Relaxed structures from a DFT study of cyclo[SiSiSi] adsorbed on Rh(111)

They can include metastable forms and reference structures, such as a clean host or a free molecule. Learned potentials proposed many of the starting structures, and made any amorphous part.

A slab (Rh64Si3), relaxed in rev-vdW-DF2 with the first 32 atoms held:
67
Lattice="10.7803 0 0 -5.3901 9.336 0 0 0 22.5" pbc="T T F"
Rh 0 1.556 6
Rh 2.695 1.556 6
Rh 5.39 1.556 6
Rh 8.085 1.556 6
Rh -1.347 3.89 6
Rh 1.347 3.89 6
Rh 4.043 3.89 6
Rh 6.738 3.89 6
Rh -2.695 6.224 6
Rh 0 6.224 6
Rh 2.695 6.224 6
Rh 5.39 6.224 6
Rh -4.043 8.558 6
Rh -1.348 8.558 6
Rh 1.348 8.558 6
Rh 4.043 8.558 6
Rh 1.347 0.778 8.2
Rh 4.043 0.778 8.2
Rh 6.738 0.778 8.2
Rh 9.433 0.778 8.2
Rh 0 3.112 8.2
Rh 2.695 3.112 8.2
Rh 5.39 3.112 8.2
Rh 8.085 3.112 8.2
Rh -1.347 5.446 8.2
Rh 1.347 5.446 8.2
Rh 4.043 5.446 8.2
Rh 6.738 5.446 8.2
Rh -2.695 7.78 8.2
Rh 0 7.78 8.2
Rh 2.695 7.78 8.2
Rh 5.39 7.78 8.2
Rh 5.391 0 10.369
Rh 10.774 0 10.37
Rh 1.331 2.344 10.364
Rh 4.047 2.341 10.364
Rh 6.742 2.33 10.366
Rh 9.417 2.331 10.364
Rh -0.005 4.683 10.364
Rh 2.692 4.674 10.37
Rh 5.385 4.682 10.362
Rh 8.081 4.67 10.386
Rh -1.342 7 10.366
Rh 1.352 7.007 10.359
Rh 4.032 7.008 10.358
Rh 6.723 6.999 10.362
Rh -2.699 9.329 10.364
Rh 2.693 9.33 10.359
Rh 0.013 1.548 12.533
Rh 2.691 1.558 12.521
Rh 5.364 1.55 12.532
Rh 1.361 3.883 12.534
Rh 4.015 3.886 12.531
Rh 2.686 6.231 12.53
Rh -4.053 8.584 12.532
Rh -1.356 8.583 12.533
Rh 1.339 8.563 12.525
Rh 4.031 8.562 12.53
Rh 8.082 1.536 12.627
Rh -1.313 3.87 12.628
Rh 6.693 3.878 12.629
Rh 0.016 6.237 12.627
Rh 5.356 6.244 12.628
Rh -2.707 6.269 12.629
Si 8.069 3.066 14.394
Si -1.316 5.484 14.394
Si 6.673 5.483 14.4

A slab (Rh64Si3), relaxed in rev-vdW-DF2 with the first 32 atoms held:
67
Lattice="10.7803 0 0 -5.3901 9.336 0 0 0 22.5" pbc="T T F"
Rh 0 1.556 6
Rh 2.695 1.556 6
Rh 5.39 1.556 6
Rh 8.085 1.556 6
Rh -1.347 3.89 6
Rh 1.347 3.89 6
Rh 4.043 3.89 6
Rh 6.738 3.89 6
Rh -2.695 6.224 6
Rh 0 6.224 6
Rh 2.695 6.224 6
Rh 5.39 6.224 6
Rh -4.043 8.558 6
Rh -1.348 8.558 6
Rh 1.348 8.558 6
Rh 4.043 8.558 6
Rh 1.347 0.778 8.2
Rh 4.043 0.778 8.2
Rh 6.738 0.778 8.2
Rh 9.433 0.778 8.2
Rh 0 3.112 8.2
Rh 2.695 3.112 8.2
Rh 5.39 3.112 8.2
Rh 8.085 3.112 8.2
Rh -1.347 5.446 8.2
Rh 1.347 5.446 8.2
Rh 4.043 5.446 8.2
Rh 6.738 5.446 8.2
Rh -2.695 7.78 8.2
Rh 0 7.78 8.2
Rh 2.695 7.78 8.2
Rh 5.39 7.78 8.2
Rh 0.002 0.008 10.369
Rh 2.693 0.006 10.365
Rh 5.382 0.008 10.369
Rh 8.081 0.003 10.364
Rh -1.344 2.338 10.37
Rh 1.353 2.341 10.37
Rh 4.031 2.341 10.365
Rh 6.727 2.338 10.369
Rh 0.003 4.667 10.363
Rh 2.692 4.66 10.371
Rh 5.384 4.667 10.365
Rh 8.083 4.665 10.367
Rh -1.345 7.006 10.367
Rh 1.346 6.997 10.37
Rh 4.037 6.996 10.369
Rh 6.729 7.008 10.366
Rh 8.08 1.554 12.533
Rh -1.377 3.906 12.532
Rh 6.75 3.903 12.532
Rh -2.703 6.228 12.527
Rh -0.029 6.242 12.533
Rh 5.403 6.24 12.534
Rh -4.05 8.538 12.534
Rh -1.353 8.54 12.533
Rh 1.346 8.563 12.533
Rh 4.033 8.563 12.527
Rh -0.056 1.534 12.625
Rh 2.692 1.504 12.615
Rh 5.438 1.528 12.627
Rh 1.288 3.924 12.616
Rh 4.087 3.919 12.615
Rh 2.686 6.283 12.625
Si 1.289 2.297 14.356
Si 4.096 2.303 14.357
Si 2.697 4.736 14.357
